Relaxed crystal structures

KPt6TlB2 (P6/mmm), relaxed in r2SCAN:
{"group": "P6/mmm", "cell": {"a": 5.618, "c": 5.696}, "sites": [["K", "1a", 0, 0, 0], ["Pt", "6i", 0.5, 0, 0.2563], ["Tl", "1b", 0, 0, 0.5], ["B", "2c", "1/3", "2/3", 0]]}

Pt3B (P63/mcm), relaxed in r2SCAN:
{"group": "P6_3/mcm", "cell": {"a": 4.862, "c": 10.614}, "sites": [["Pt", "12k", 0.3309, 0, 0.1154], ["B", "4c", "1/3", "2/3", 0.25]]}

Pt9B (P-31m), relaxed in r2SCAN:
{"group": "P-31m", "cell": {"a": 4.896, "c": 7.065}, "sites": [["B", "1a", 0, 0, 0], ["Pt", "6k", 0.3432, 0, 0.1762], ["Pt", "1b", 0, 0, 0.5], ["Pt", "2d", "1/3", "2/3", 0.5]]}

Pt3B2 (R32), relaxed in r2SCAN:
{"group": "R32", "cell": {"a": 5.194, "c": 8.157}, "sites": [["Pt", "9d", 0.3307, 0, 0], ["B", "6c", 0, 0, 0.1734]]}

KB6 (Pm-3m), relaxed in r2SCAN:
{"group": "Pm-3m", "cell": {"a": 4.21}, "sites": [["K", "1a", 0, 0, 0], ["B", "6f", 0.199, 0.5, 0.5]]}

Pt3B2 (Pbcn), relaxed in r2SCAN:
{"group": "Pbcn", "cell": {"a": 7.835, "b": 5.785, "c": 5.445}, "sites": [["B", "8d", 0.1073, 0.2571, 0.0555], ["Pt", "8d", 0.1571, 0.3953, 0.4379], ["Pt", "4c", 0, 0.9553, 0.25]]}

Pt8B (Fm-3m), relaxed in r2SCAN:
{"group": "Fm-3m", "cell": {"a": 8.079}, "sites": [["B", "4a", 0, 0, 0], ["Pt", "24e", 0.2571, 0, 0], ["Pt", "8c", 0.25, 0.25, 0.25]]}
